Computed properties of Sc3TeS2 (P-3m1)

Sc3TeS2 was modelled from Bi3TeS2 (P-3m1; itself a constructed crystal) by replacing Bi by Sc.

Structure relaxed by r2SCAN+D3(BJ) in the program VASP. Relaxed separately: rev-vdW-DF2 (VASP).

Computing times, on virtual CPUs of a shared AMD EPYC server
Method | k-points | One run
r2SCAN+D3(BJ) (VASP) | 8×8×1 | 3.8 min on 2 CPUs
rev-vdW-DF2 (VASP) | 8×8×1 | 2.8 min on 4 CPUs
HSE06+D3(BJ) (VASP) | 8×8×1 | 15 min on 16 CPUs
One run is the wall time to compute the 12-atom cell from scratch, at fixed geometry with those k-points, plus any analysis of its bands, orbitals and charges, which differs between methods. HSE06+D3(BJ) (VASP) takes its exact exchange from every second k-point along each axis.

The formation energy's elemental references include the S8 molecule.

The crystal is trigonal (P-3m1). Its primitive cell in POSCAR format:
Sc3TeS2
1.0
3.7617 0 0
-1.8809 3.2578 0
0 0 21.8603
S Te Sc
4 2 6
Direct
0.3333 0.6667 0.0691
0.6667 0.3333 0.9309
0.3333 0.6667 0.7988
0.6667 0.3333 0.2012
0 0 0.3546
0 0 0.6454
0 0 0.124
0 0 0.876
0.3333 0.6667 0.2688
0.6667 0.3333 0.7312
0.3333 0.6667 0.555
0.6667 0.3333 0.445

Method | Formation energy (eV/atom) | Volume per atom (Å³)
r2SCAN+D3(BJ) | −1.664 | 22.32
rev-vdW-DF2 | −1.514 | 22.23

It has no band gap in r2SCAN+D3(BJ). It has none in HSE06+D3(BJ) either.